Relaxed structures from a DFT study of Cl on an inner site of N in free-standing monolayer MoSi2N4

They can include metastable forms and reference structures, such as a clean host or a free molecule. Learned potentials proposed many of the starting structures, and made any amorphous part.

A slab (ClMo36N143Si72), relaxed in rev-vdW-DF2:
252
Lattice="17.4158 0 0 -8.7079 15.0825 0 0 0 23" pbc="T T F"
N 1.451 0.838 7.462
N 4.356 0.837 7.455
N 7.257 0.838 7.458
N 10.159 0.838 7.458
N 13.06 0.837 7.456
N 15.965 0.838 7.462
N 0 3.351 7.462
N 2.904 3.353 7.456
N 5.805 3.352 7.46
N 8.708 3.352 7.458
N 11.611 3.352 7.46
N 14.512 3.352 7.457
N -1.451 5.868 7.456
N 1.451 5.868 7.456
N 4.354 5.865 7.46
N 7.257 5.866 7.458
N 10.159 5.866 7.458
N 13.062 5.865 7.46
N -2.903 8.379 7.458
N 0 8.379 7.46
N 2.903 8.379 7.458
N 5.806 8.379 7.458
N 8.708 8.379 7.458
N 11.61 8.379 7.458
N -4.354 10.893 7.458
N -1.451 10.893 7.458
N 1.451 10.893 7.458
N 4.354 10.893 7.458
N 7.257 10.893 7.46
N 10.159 10.893 7.46
N -5.803 13.406 7.456
N -2.903 13.407 7.46
N 0 13.407 7.458
N 2.903 13.407 7.46
N 5.804 13.406 7.456
N 8.708 13.405 7.456
Si 0 1.676 7.97
Si 2.906 1.676 7.95
Si 5.807 1.676 7.96
Si 8.708 1.676 7.959
Si 11.609 1.676 7.96
Si 14.509 1.676 7.951
Si -1.453 4.193 7.951
Si 1.453 4.193 7.95
Si 4.356 4.191 7.963
Si 7.257 4.19 7.96
Si 10.159 4.19 7.96
Si 13.06 4.191 7.963
Si -2.904 6.705 7.96
Si 0 6.705 7.961
Si 2.904 6.705 7.96
Si 5.806 6.704 7.96
Si 8.708 6.703 7.96
Si 11.61 6.704 7.96
Si -4.354 9.217 7.959
Si -1.451 9.218 7.96
Si 1.452 9.218 7.96
Si 4.354 9.217 7.959
Si 7.257 9.216 7.96
Si 10.159 9.216 7.96
Si -5.805 11.729 7.96
Si -2.902 11.73 7.96
Si 0 11.731 7.96
Si 2.902 11.73 7.96
Si 5.805 11.729 7.96
Si 8.708 11.729 7.963
Si -7.255 14.241 7.951
Si -4.353 14.244 7.961
Si -1.451 14.245 7.96
Si 1.451 14.245 7.96
Si 4.353 14.244 7.961
Si 7.255 14.241 7.951
N 0 1.676 9.714
N 2.916 1.679 9.697
N 5.807 1.676 9.703
N 8.708 1.676 9.702
N 11.609 1.676 9.704
N 14.5 1.679 9.697
N -1.46 4.199 9.697
N 1.46 4.199 9.696
N 4.354 4.19 9.707
N 7.257 4.191 9.703
N 10.159 4.191 9.703
N 13.061 4.19 9.708
N -2.904 6.704 9.704
N 0 6.7 9.705
N 2.904 6.704 9.704
N 5.806 6.703 9.703
N 8.708 6.703 9.703
N 11.61 6.703 9.703
N -4.354 9.217 9.702
N -1.451 9.217 9.703
N 1.451 9.217 9.703
N 4.354 9.217 9.702
N 7.258 9.217 9.703
N 10.158 9.217 9.703
N -5.805 11.73 9.703
N -2.903 11.731 9.703
N 0 11.731 9.703
N 2.903 11.731 9.703
N 5.805 11.73 9.704
N 8.708 11.73 9.707
N -7.253 14.232 9.696
N -4.357 14.246 9.705
N -1.452 14.245 9.703
N 1.452 14.245 9.703
N 4.357 14.246 9.705
N 7.253 14.232 9.697
Mo 5.805 0 10.949
Mo 8.708 0 10.948
Mo 11.61 0 10.949
Mo 1.494 2.538 10.927
Mo 7.258 2.515 10.948
Mo 10.158 2.515 10.948
Mo 15.922 2.538 10.928
Mo 8.708 5.028 10.949
Mo -4.356 7.542 10.948
Mo -1.452 7.541 10.949
Mo 1.452 7.541 10.949
Mo 4.356 7.542 10.948
Mo 7.257 7.541 10.949
Mo 10.159 7.541 10.949
Mo -5.805 10.053 10.948
Mo -2.903 10.055 10.948
Mo 0 10.055 10.948
Mo 2.903 10.055 10.948
Mo 5.805 10.053 10.948
Mo -4.354 12.568 10.949
Mo -1.452 12.569 10.948
Mo 1.452 12.569 10.949
Mo 4.354 12.569 10.949
Mo 8.708 15.033 10.927
Mo 2.9 0.002 10.953
Mo 14.516 0.002 10.953
Mo 4.36 2.513 10.955
Mo 13.056 2.513 10.955
Mo -2.905 5.033 10.955
Mo 0 5.024 10.953
Mo 2.905 5.033 10.955
Mo 5.806 5.028 10.951
Mo 11.61 5.028 10.951
Mo 8.708 10.054 10.951
Mo -7.253 12.564 10.955
Mo 7.253 12.564 10.955
N 2.906 1.677 12.208
N 5.811 1.677 12.193
N 8.708 1.677 12.193
N 11.605 1.677 12.193
N 14.51 1.677 12.208
N -1.454 4.191 12.208
N 1.454 4.192 12.208
N 4.355 4.19 12.199
N 7.257 4.19 12.195
N 10.158 4.19 12.195
N 13.061 4.19 12.199
N -2.906 6.708 12.193
N 0 6.701 12.193
N 2.906 6.708 12.193
N 5.806 6.704 12.195
N 8.708 6.703 12.195
N 11.61 6.704 12.195
N -4.355 9.217 12.193
N -1.452 9.217 12.193
N 1.452 9.217 12.193
N 4.355 9.217 12.193
N 7.257 9.216 12.194
N 10.159 9.216 12.194
N -5.803 11.726 12.193
N -2.903 11.731 12.193
N 0 11.731 12.194
N 2.903 11.731 12.194
N 5.803 11.726 12.193
N 8.708 11.73 12.199
N -7.256 14.241 12.208
N -4.356 14.246 12.193
N -1.451 14.245 12.193
N 1.451 14.245 12.194
N 4.356 14.246 12.193
N 7.256 14.241 12.208
Cl 0 1.675 12.502
Si 5.804 1.676 13.94
Si 8.708 1.676 13.938
Si 11.612 1.675 13.94
Si 4.344 4.184 13.947
Si 7.255 4.189 13.94
Si 10.161 4.189 13.94
Si 13.072 4.184 13.947
Si -2.902 6.702 13.939
Si 0 6.698 13.944
Si 2.901 6.702 13.94
Si 5.804 6.702 13.94
Si 8.708 6.703 13.94
Si 11.612 6.702 13.94
Si -4.354 9.217 13.938
Si -1.451 9.216 13.939
Si 1.451 9.216 13.939
Si 4.354 9.217 13.939
Si 7.257 9.219 13.94
Si 10.159 9.219 13.94
Si -5.806 11.733 13.939
Si -2.904 11.731 13.939
Si 0 11.731 13.939
Si 2.904 11.731 13.939
Si 5.806 11.733 13.94
Si 8.708 11.742 13.947
Si -4.359 14.247 13.944
Si -1.452 14.245 13.939
Si 1.452 14.245 13.939
Si 4.358 14.247 13.944
Si 2.869 1.66 13.986
Si 14.546 1.66 13.987
Si -1.421 4.169 13.986
Si 1.421 4.169 13.986
Si -7.26 14.282 13.986
Si 7.26 14.281 13.986
N 4.362 0.839 14.432
N 7.258 0.839 14.436
N 10.158 0.839 14.436
N 13.053 0.839 14.433
N 5.804 3.352 14.437
N 8.708 3.352 14.437
N 11.612 3.352 14.437
N -1.457 5.871 14.432
N 1.457 5.872 14.432
N 4.354 5.864 14.437
N 7.257 5.865 14.438
N 10.159 5.865 14.438
N 13.062 5.864 14.437
N -2.904 8.38 14.436
N 0 8.379 14.435
N 2.904 8.38 14.436
N 5.806 8.379 14.437
N 8.708 8.379 14.438
N 11.61 8.379 14.437
N -4.354 10.891 14.436
N -1.452 10.893 14.436
N 1.451 10.893 14.437
N 4.354 10.891 14.436
N 7.257 10.894 14.437
N 10.158 10.894 14.437
N -5.802 13.399 14.432
N -2.902 13.407 14.435
N 0 13.407 14.437
N 2.902 13.407 14.435
N 5.802 13.399 14.433
N 2.899 3.349 14.452
N 14.517 3.349 14.453
N 8.708 13.412 14.452
N 1.487 0.817 14.572
N 15.928 0.818 14.572
N 0 3.393 14.571
Si 0 1.677 15.545
